Relaxed structures from a DFT study of these cases:
- Co on Ti's site in TiSi (Pnma)
- Co on Si's site in TiSi (Pnma)

They can include metastable forms and reference structures, such as a clean host or a free molecule. Learned potentials proposed many of the starting structures, and made any amorphous part.

A periodic cell (CoSi96Ti95, net moment 1.7 μB), relaxed in r2SCAN:
192
Lattice="0 -10.8938 9.9812 0 10.8938 9.9812 -13.0156 0 -9.9812" pbc="T T T"
Si -12.731 -2.726 -6.765
Ti -10.917 -0.906 -6.841
Si -12.734 0.908 -6.768
Si -9.435 0.908 -5.797
Ti -11.864 -2.715 -4.354
Ti -11.862 0.908 -4.357
Ti -11.864 4.531 -4.354
Si -10.038 -0.888 -4.287
Si -10.038 2.704 -4.287
Si -6.794 -0.908 -3.216
Ti -8.62 -2.717 -3.142
Ti -8.618 0.908 -3.143
Ti -10.905 -4.538 -1.855
Ti -10.905 -0.905 -1.86
Ti -4.399 -0.908 -1.855
Ti -10.905 2.721 -1.86
Ti -10.905 6.353 -1.855
Si -12.721 -6.358 -1.769
Si -12.73 -2.722 -1.776
Si -6.223 -2.724 -1.773
Si -12.73 0.908 -1.774
Si -6.222 0.908 -1.774
Si -12.73 4.537 -1.776
Si -12.721 8.173 -1.769
Si -9.48 -6.361 -0.7
Si -9.477 -2.721 -0.725
Si -9.474 0.908 -0.724
Si -2.967 0.908 -0.723
Si -9.477 4.536 -0.725
Ti -7.657 -4.539 -0.637
Ti -7.654 -0.908 -0.641
Ti -7.654 2.723 -0.641
Ti -11.871 -9.986 0.647
Ti -11.856 -6.366 0.644
Ti -11.873 -2.718 0.638
Ti -5.36 -2.719 0.639
Ti -11.871 0.908 0.639
Ti -5.362 0.908 0.639
Ti -11.873 4.534 0.638
Ti -5.36 4.535 0.639
Ti -11.856 8.182 0.644
Si -10.054 -4.532 0.721
Si -10.049 -0.906 0.721
Si -3.537 -0.907 0.721
Si -10.049 2.721 0.721
Si -3.537 2.723 0.721
Si -10.054 6.347 0.721
Si -9.968 -8.205 0.774
Si -6.785 -4.531 1.772
Si -6.792 -0.906 1.774
Si -0.289 -0.91 1.774
Si -6.792 2.721 1.774
Si -6.785 6.346 1.772
Ti -8.615 -6.311 1.863
Ti -8.617 -2.718 1.856
Ti -2.109 -2.726 1.857
Ti -8.617 0.908 1.856
Ti -2.106 0.908 1.854
Ti -8.617 4.533 1.856
Ti -8.615 8.127 1.863
Ti -10.917 -8.172 3.14
Ti -10.909 -4.534 3.137
Ti -4.399 -4.536 3.136
Ti -10.907 -0.907 3.138
Ti -4.397 -0.907 3.135
Ti -10.907 2.723 3.138
Ti -4.397 2.723 3.135
Ti -10.909 6.349 3.137
Ti -4.399 6.352 3.136
Si -12.731 -6.352 3.216
Si -6.228 -6.356 3.201
Si -12.732 -2.722 3.216
Si -6.221 -2.72 3.219
Si -12.731 0.908 3.219
Si -6.221 0.908 3.219
Si -12.732 4.538 3.216
Si -6.221 4.536 3.219
Si -6.228 8.171 3.201
Si -9.479 -6.351 4.263
Si -2.974 -6.36 4.265
Ti -7.653 -4.539 4.349
Si -9.475 -2.72 4.275
Si -2.967 -2.726 4.269
Ti -1.144 -0.91 4.349
Si -9.477 0.908 4.273
Si -2.967 0.908 4.269
Ti -1.144 2.726 4.349
Si -9.475 4.536 4.275
Si -2.967 4.542 4.269
Ti -7.653 6.355 4.349
Si -9.479 8.166 4.263
Ti -7.652 -8.15 4.357
Ti -1.147 -4.543 4.35
Ti -7.653 -0.905 4.354
Ti -7.653 2.721 4.354
Ti -7.652 9.965 4.357
Ti -5.368 -9.986 5.627
Ti -5.372 -6.357 5.621
Ti -11.87 -2.724 5.631
Ti -5.361 -2.726 5.63
Ti -11.871 0.908 5.632
Ti -5.36 0.908 5.631
Ti -11.87 4.539 5.631
Ti -5.361 4.542 5.63
Ti -5.372 8.173 5.621
Si -3.545 -8.172 5.711
Si -10.046 -4.54 5.715
Si -3.541 -4.543 5.713
Si -10.049 -0.907 5.724
Si -3.538 -0.909 5.711
Si -10.049 2.722 5.724
Si -3.538 2.725 5.711
Si -10.046 6.355 5.715
Si -3.541 6.359 5.713
Si -6.794 -8.17 6.765
Ti -8.62 -6.361 6.839
Ti -2.107 -6.359 6.846
Si -6.797 -4.539 6.764
Si -0.283 -4.54 6.764
Ti -2.108 -2.724 6.845
Si -6.792 -0.909 6.764
Si -0.284 -0.905 6.761
Ti -8.614 0.908 6.85
Ti -2.108 0.908 6.845
Si -6.792 2.725 6.764
Si -0.284 2.721 6.761
Ti -2.108 4.54 6.845
Si -6.797 6.355 6.764
Si -0.283 6.356 6.764
Ti -2.107 8.175 6.846
Ti -8.62 -2.72 6.859
Ti -8.62 4.536 6.859
Ti -4.399 -8.17 8.126
Ti -4.4 -4.54 8.128
Ti -4.399 -0.908 8.125
Ti -4.399 2.723 8.125
Ti -4.4 6.355 8.128
Si -6.223 -6.354 8.208
Si -6.221 -2.727 8.209
Ti -10.893 -0.893 8.154
Si -12.724 0.908 8.215
Si -6.217 0.908 8.208
Ti -10.893 2.708 8.154
Si -6.221 4.543 8.209
Ti -1.141 -8.173 9.344
Si -2.966 -6.355 9.26
Ti -7.657 -4.539 9.344
Ti -1.145 -4.539 9.339
Si -9.48 -2.718 9.281
Si -2.971 -2.723 9.26
Ti -7.645 -0.918 9.334
Ti -1.148 -0.907 9.34
Si -9.439 0.908 9.277
Si -2.971 0.908 9.258
Ti -7.645 2.733 9.334
Ti -1.148 2.722 9.34
Si -2.971 4.538 9.26
Ti -1.145 6.355 9.339
Si -2.966 8.171 9.26
Ti -1.141 9.989 9.344
Ti -5.372 -2.712 10.626
Ti -5.38 0.908 10.621
Ti -5.372 4.528 10.626
Si -3.544 -4.535 10.703
Si -3.55 -0.904 10.702
Si -3.55 2.72 10.702
Si -3.544 6.351 10.703
Si -9.968 -0.873 10.755
Si -0.282 -4.539 11.749
Si -0.282 6.355 11.749
Si -0.289 -8.168 11.755
Ti -2.109 -6.352 11.838
Ti -2.11 -2.721 11.836
Si -6.874 -0.886 11.768
Si -0.289 -0.905 11.755
Co -8.536 0.908 11.828
Ti -2.118 0.908 11.837
Si -6.874 2.701 11.768
Si -0.289 2.721 11.755
Ti -2.11 4.536 11.836
Ti -4.421 -0.896 13.11
Ti -4.421 2.712 13.11
Si -6.255 0.908 13.207
Si -2.974 -2.718 14.246
Si -2.974 0.908 14.247
Ti -1.147 -4.535 14.331
Ti -1.146 -0.907 14.334
Ti -1.146 2.722 14.334
Si -3.545 -0.906 15.692
Si -0.279 -0.906 16.75
Si -0.279 2.722 16.75
Ti -2.106 0.908 16.826

A periodic cell (CoSi95Ti96, net moment 1.2 μB), relaxed in r2SCAN:
192
Lattice="0 -10.8938 9.9812 0 10.8938 9.9812 -13.0156 0 -9.9812" pbc="T T T"
Si -12.724 -2.723 -6.765
Ti -10.887 -0.898 -6.839
Si -12.706 0.908 -6.761
Co -9.563 0.908 -5.712
Ti -11.862 -2.716 -4.352
Ti -11.862 4.531 -4.352
Si -10.026 -0.866 -4.308
Ti -11.887 0.908 -4.334
Si -10.026 2.682 -4.308
Si -6.799 -0.906 -3.219
Ti -8.619 -2.716 -3.141
Ti -8.619 0.908 -3.123
Ti -10.906 -4.535 -1.856
Ti -10.905 -0.906 -1.865
Ti -4.399 -0.908 -1.856
Ti -10.905 2.721 -1.865
Ti -10.906 6.351 -1.856
Si -12.729 -6.353 -1.776
Si -12.728 -2.722 -1.775
Si -6.224 -2.722 -1.774
Si -12.731 0.908 -1.769
Si -6.221 0.908 -1.771
Si -12.728 4.537 -1.775
Si -12.729 8.168 -1.776
Si -9.476 -6.354 -0.723
Si -9.476 -2.723 -0.724
Si -9.482 0.908 -0.719
Si -2.968 0.908 -0.723
Si -9.476 4.538 -0.724
Ti -7.652 -4.538 -0.638
Ti -7.652 -0.906 -0.639
Ti -7.652 2.722 -0.639
Ti -11.878 -9.986 0.633
Ti -11.874 -6.354 0.638
Ti -11.871 -2.723 0.64
Ti -5.363 -2.724 0.641
Ti -11.871 0.908 0.644
Ti -5.362 0.908 0.641
Ti -11.871 4.539 0.64
Ti -5.363 4.54 0.641
Ti -11.874 8.17 0.638
Si -10.046 -8.171 0.719
Si -10.047 -4.538 0.722
Si -10.048 -0.908 0.723
Si -3.54 -0.908 0.722
Si -10.048 2.724 0.723
Si -3.54 2.723 0.722
Si -10.047 6.354 0.722
Si -6.792 -4.543 1.779
Si -6.794 -0.908 1.773
Si -0.283 -0.903 1.776
Si -6.794 2.724 1.773
Si -6.792 6.358 1.779
Ti -8.615 -6.358 1.857
Ti -8.615 -2.726 1.856
Ti -2.109 -2.722 1.855
Ti -8.617 0.908 1.855
Ti -2.11 0.908 1.856
Ti -8.615 4.542 1.856
Ti -8.615 8.173 1.857
Ti -10.887 -8.18 3.142
Ti -10.907 -4.533 3.135
Ti -4.401 -4.541 3.136
Ti -10.909 -0.906 3.136
Ti -4.398 -0.908 3.135
Ti -10.909 2.722 3.136
Ti -4.398 2.723 3.135
Ti -10.907 6.349 3.135
Ti -4.401 6.357 3.136
Si -12.724 -6.355 3.216
Si -6.23 -6.365 3.227
Si -12.732 -2.723 3.216
Si -6.221 -2.724 3.217
Si -12.732 0.908 3.217
Si -6.221 0.908 3.217
Si -12.732 4.539 3.216
Si -6.221 4.539 3.217
Si -6.23 8.181 3.227
Ti -7.688 -8.205 4.349
Si -2.967 -6.355 4.268
Si -9.479 -6.348 4.274
Ti -1.148 -4.539 4.349
Si -9.475 -2.72 4.268
Si -2.969 -2.724 4.269
Ti -1.143 -0.905 4.349
Si -9.476 0.908 4.268
Si -2.968 0.908 4.271
Ti -1.143 2.72 4.349
Si -9.475 4.535 4.268
Si -2.969 4.539 4.269
Si -9.479 8.163 4.274
Ti -7.688 10.021 4.349
Ti -7.653 -4.535 4.353
Ti -7.651 -0.906 4.352
Ti -7.651 2.722 4.352
Ti -7.653 6.351 4.353
Ti -5.355 -9.986 5.634
Ti -5.358 -6.357 5.633
Ti -11.87 -2.725 5.629
Ti -5.362 -2.724 5.632
Ti -11.87 0.908 5.63
Ti -5.362 0.908 5.631
Ti -11.87 4.54 5.629
Ti -5.362 4.54 5.632
Ti -5.358 8.173 5.633
Si -3.537 -8.17 5.712
Si -10.045 -4.537 5.712
Si -3.54 -4.541 5.712
Si -10.047 -0.907 5.713
Si -3.539 -0.909 5.713
Si -10.047 2.723 5.713
Si -3.539 2.724 5.713
Si -10.045 6.353 5.712
Si -3.54 6.356 5.712
Si -6.799 -8.173 6.763
Ti -8.619 -6.362 6.841
Ti -2.107 -6.353 6.845
Si -6.795 -4.541 6.765
Si -0.283 -4.535 6.76
Ti -8.614 -2.723 6.846
Ti -2.11 -2.726 6.846
Si -6.792 -0.908 6.765
Si -0.292 -0.91 6.764
Ti -8.615 0.908 6.843
Ti -2.113 0.908 6.849
Si -6.792 2.723 6.765
Si -0.292 2.725 6.764
Ti -8.614 4.539 6.846
Ti -2.11 4.542 6.846
Si -6.795 6.356 6.765
Si -0.283 6.351 6.76
Ti -2.107 8.169 6.845
Ti -4.399 -8.17 8.126
Ti -4.401 -4.54 8.127
Ti -10.907 -0.907 8.126
Ti -4.399 -0.907 8.127
Ti -10.907 2.723 8.126
Ti -4.399 2.723 8.127
Ti -4.401 6.356 8.127
Si -6.224 -6.356 8.207
Si -6.223 -2.724 8.209
Si -12.73 0.908 8.206
Si -6.222 0.908 8.21
Si -6.223 4.54 8.209
Ti -1.145 -8.17 9.342
Si -2.968 -6.355 9.259
Ti -7.652 -4.54 9.343
Ti -1.145 -4.54 9.34
Si -9.476 -2.724 9.258
Si -2.969 -2.725 9.26
Ti -7.652 -0.908 9.341
Ti -1.149 -0.91 9.344
Si -9.474 0.908 9.257
Si -2.967 0.908 9.261
Ti -7.652 2.724 9.341
Ti -1.149 2.726 9.344
Si -2.969 4.541 9.26
Ti -1.145 6.355 9.34
Si -2.968 8.171 9.259
Ti -1.145 9.986 9.342
Ti -5.364 -2.724 10.624
Ti -5.358 0.908 10.621
Ti -5.364 4.54 10.624
Si -3.54 -4.54 10.704
Si -10.046 -0.907 10.7
Si -3.541 -0.909 10.703
Si -3.541 2.725 10.703
Si -3.54 6.356 10.704
Si -0.283 -8.175 11.757
Ti -2.109 -6.356 11.836
Si -0.286 -4.54 11.755
Ti -2.108 -2.723 11.835
Si -6.797 -0.902 11.759
Si -0.286 -0.907 11.754
Ti -2.11 0.908 11.836
Si -6.797 2.718 11.759
Si -0.286 2.723 11.754
Ti -2.108 4.539 11.835
Si -0.286 6.356 11.755
Ti -8.653 0.908 11.906
Ti -4.396 -0.906 13.116
Ti -4.396 2.721 13.116
Si -6.227 0.908 13.207
Si -2.967 -2.723 14.249
Ti -1.148 -4.539 14.33
Ti -1.146 -0.908 14.332
Si -2.967 0.908 14.25
Ti -1.146 2.723 14.332
Si -3.537 -0.908 15.693
Si -0.285 -0.909 16.745
Si -0.285 2.724 16.745
Ti -2.107 0.908 16.826
